Relaxed structures: Fm-3m Rh(100) on Fd-3m MgAl2O4(100)

9 cells of Rh(100) on 2 of MgAl2O4(100), with [01-1] along [001]; the film is strained by +0.1% and +0.1% in the plane and +0.0% along its normal. The learned potential PET-MAD placed the film on the substrate, for up to three pairs of terminations. DFT then relaxed up to 6 Å on each side of the interface, with the rest of the substrate held and the rest of the film rigid, and the same atoms of each slab alone.

The interface (Al36Mg18O72Rh63), relaxed in r2SCAN+rVV10:
189
Lattice="5.7005 5.7005 0 -5.7005 5.7005 0 0 0 44.8" pbc="T T F"
O 1.285 3.203 6.592
O 1.285 8.903 6.592
O -1.613 4.568 7.14
O 4.088 4.568 7.14
Al -0.041 3.941 7.226
Al -0.041 9.642 7.226
Mg -2.949 3.095 7.763
Mg 2.751 3.095 7.763
O -0.086 1.124 8.836
O -0.086 6.825 8.836
Al -1.517 5.614 8.875
Al 4.183 5.614 8.875
O -2.915 6.973 8.942
O 2.785 6.973 8.942
O 0.094 4.374 8.966
O 0.094 10.075 8.966
O -2.986 4.439 9.212
O 2.715 4.439 9.212
Al -4.354 5.754 9.2
Al 1.347 5.754 9.2
Mg 0.008 2.702 10.006
Mg 0.008 8.403 10.006
O -1.615 5.713 10.885
O 4.086 5.713 10.885
Al -2.866 4.282 11.049
Al 2.835 4.283 11.049
O -4.141 5.779 11.004
O 1.56 5.779 11.004
Al -2.831 7.149 11.029
Al 2.87 7.149 11.029
O -1.575 2.849 11.129
O -1.575 8.55 11.129
O 1.573 2.844 11.152
O 1.573 8.545 11.152
Mg -0.061 5.698 12.052
Mg 5.639 5.698 12.052
O -2.85 4.122 12.943
O 2.85 4.122 12.943
O -2.85 7.279 12.943
O 2.85 7.279 12.943
Al -1.425 2.85 13.051
Al 1.425 2.85 13.051
Al -1.425 8.551 13.051
Al 1.425 8.551 13.051
O 0 1.578 13.159
O 0 4.122 13.159
O 0 7.279 13.159
O 0 9.823 13.159
Mg -2.85 5.7 14.059
Mg 2.85 5.7 14.059
O -1.272 2.85 14.958
O 1.272 2.85 14.958
O -1.272 8.551 14.958
O 1.272 8.551 14.958
Al 0 1.425 15.066
Al 0 4.275 15.066
Al 0 7.126 15.066
Al 0 9.976 15.066
O -4.429 5.7 15.175
O -1.272 5.701 15.175
O 1.272 5.7 15.175
O 4.429 5.7 15.175
Mg -2.85 2.85 16.074
Mg 2.85 2.85 16.074
O 0 1.272 16.974
O 0 4.429 16.974
O 0 6.972 16.974
O 0 10.129 16.974
Al -4.275 5.7 17.082
Al -1.425 5.7 17.082
Al 1.425 5.7 17.082
Al 4.275 5.7 17.082
O -2.85 4.429 17.19
O 2.85 4.429 17.19
O -2.85 6.972 17.19
O 2.85 6.972 17.19
Mg 0 2.85 18.09
Mg 0 8.551 18.09
O -4.122 5.7 18.989
O -1.578 5.7 18.989
O 1.578 5.701 18.989
O 4.122 5.7 18.989
Al -2.85 4.275 19.097
Al 2.85 4.275 19.097
Al -2.85 7.126 19.097
Al 2.85 7.126 19.097
O -1.578 2.85 19.206
O 1.578 2.85 19.206
O -1.578 8.551 19.206
O 1.578 8.551 19.206
Mg 0 5.669 20.103
Mg -0.005 11.331 20.101
O -2.841 4.12 21.028
O 2.842 4.135 21.021
O -2.836 7.263 20.987
O 2.846 7.279 21.02
O -0.018 1.562 21.124
Al -1.429 2.849 21.111
Al 1.433 2.833 21.081
Al -1.452 8.569 21.12
Al 1.43 8.557 21.149
O 0.006 4.098 21.247
O -0.031 7.28 21.18
O -0.009 9.782 21.272
Mg -2.752 5.704 22.156
Mg 2.886 5.721 22.193
Al 0.02 1.317 22.94
O 1.294 2.711 22.912
Al -0.086 7.083 22.985
O -1.216 2.778 23.11
O -1.347 8.49 23.12
O 1.259 8.488 23.066
Al 0.05 4.2 23.192
O 4.532 5.697 23.175
O -1.166 5.628 23.269
O -4.356 5.674 23.276
O 1.239 5.807 23.299
Al -0.071 9.926 23.261
Mg 2.639 2.848 24.323
Mg 2.921 8.455 24.309
O 1.021 4.013 24.955
Al -3.914 5.313 25.025
O 0.281 9.991 25.066
Al 1.197 5.771 25.158
O 2.455 6.964 25.412
O -3.483 7.016 25.456
Rh -2.5 4.22 26.95
Rh -0.543 6.087 27.011
Rh 3.327 6.05 27.041
Rh -2.428 7.985 27.027
Rh 1.341 7.998 26.992
Rh -0.551 9.895 26.955
Rh -0.602 2.314 27.115
Rh 1.322 4.13 27.054
Rh -4.42 6.154 27.206
Rh -0.588 4.213 28.895
Rh 3.256 4.175 28.856
Rh -2.454 6.086 28.927
Rh 1.333 6.083 28.881
Rh 5.117 6.1 28.93
Rh -0.551 7.992 28.851
Rh 3.23 8.012 28.904
Rh 1.35 9.883 28.875
Rh 1.327 2.338 28.978
Rh -0.578 2.299 30.798
Rh -2.479 4.199 30.791
Rh 1.343 4.216 30.805
Rh -4.372 6.096 30.812
Rh -0.559 6.112 30.776
Rh 3.224 6.086 30.795
Rh -2.455 8.001 30.799
Rh 1.337 7.99 30.785
Rh -0.558 9.886 30.777
Rh 1.332 2.298 32.704
Rh -0.568 4.198 32.704
Rh 3.233 4.198 32.704
Rh -2.468 6.098 32.704
Rh 1.332 6.098 32.704
Rh 5.133 6.098 32.704
Rh -0.568 7.998 32.704
Rh 3.233 7.998 32.704
Rh 1.332 9.898 32.704
Rh -0.568 2.298 34.595
Rh -2.469 4.198 34.595
Rh 1.332 4.198 34.595
Rh -4.369 6.098 34.595
Rh -0.568 6.098 34.595
Rh 3.232 6.098 34.595
Rh -2.469 7.998 34.595
Rh 1.332 7.998 34.595
Rh -0.569 9.899 34.595
Rh 1.331 2.296 36.486
Rh -0.569 4.196 36.486
Rh 3.232 4.196 36.486
Rh -2.469 6.097 36.486
Rh 1.332 6.097 36.486
Rh 5.132 6.097 36.486
Rh -0.569 7.997 36.486
Rh 3.232 7.997 36.486
Rh 1.331 9.897 36.486
Rh -0.566 2.297 38.29
Rh -2.466 4.197 38.29
Rh 1.334 4.197 38.29
Rh -4.367 6.097 38.29
Rh -0.566 6.097 38.29
Rh 3.234 6.097 38.29
Rh -2.466 7.997 38.29
Rh 1.334 7.997 38.29
Rh -0.566 9.897 38.29

The strained slab of Fm-3m Rh(100) alone (Rh63), relaxed in r2SCAN+rVV10:
63
Lattice="5.7005 5.7005 0 -5.7005 5.7005 0 0 0 25.6" pbc="T T F"
Rh -0.621 2.318 7.161
Rh -2.521 4.218 7.161
Rh 1.279 4.218 7.161
Rh -4.421 6.118 7.161
Rh -0.621 6.118 7.161
Rh 3.179 6.118 7.161
Rh -2.521 8.018 7.161
Rh 1.279 8.018 7.161
Rh -0.621 9.918 7.161
Rh 1.279 2.318 8.993
Rh -0.621 4.218 8.993
Rh 3.179 4.218 8.993
Rh -2.521 6.118 8.993
Rh 1.279 6.118 8.993
Rh 5.079 6.118 8.993
Rh -0.621 8.018 8.993
Rh 3.179 8.018 8.993
Rh 1.279 9.918 8.993
Rh -0.621 2.318 10.886
Rh -2.521 4.218 10.886
Rh 1.279 4.218 10.886
Rh -4.422 6.118 10.886
Rh -0.621 6.118 10.886
Rh 3.179 6.118 10.886
Rh -2.521 8.018 10.886
Rh 1.279 8.018 10.886
Rh -0.621 9.918 10.886
Rh 1.279 2.318 12.8
Rh -0.621 4.218 12.8
Rh 3.179 4.218 12.8
Rh -2.521 6.118 12.8
Rh 1.279 6.118 12.8
Rh 5.079 6.118 12.8
Rh -0.621 8.018 12.8
Rh 3.179 8.018 12.8
Rh 1.279 9.918 12.8
Rh -0.622 2.318 14.691
Rh -2.522 4.218 14.691
Rh 1.278 4.218 14.691
Rh -4.422 6.118 14.691
Rh -0.622 6.118 14.691
Rh 3.178 6.118 14.691
Rh -2.522 8.018 14.691
Rh 1.278 8.018 14.691
Rh -0.622 9.919 14.691
Rh 1.278 2.316 16.582
Rh -0.622 4.216 16.582
Rh 3.178 4.217 16.582
Rh -2.522 6.117 16.582
Rh 1.278 6.117 16.582
Rh 5.078 6.117 16.582
Rh -0.622 8.017 16.582
Rh 3.178 8.017 16.582
Rh 1.278 9.917 16.582
Rh -0.62 2.317 18.385
Rh -2.52 4.217 18.385
Rh 1.281 4.217 18.385
Rh -4.42 6.117 18.385
Rh -0.62 6.117 18.385
Rh 3.181 6.117 18.385
Rh -2.52 8.017 18.385
Rh 1.281 8.017 18.385
Rh -0.62 9.918 18.385
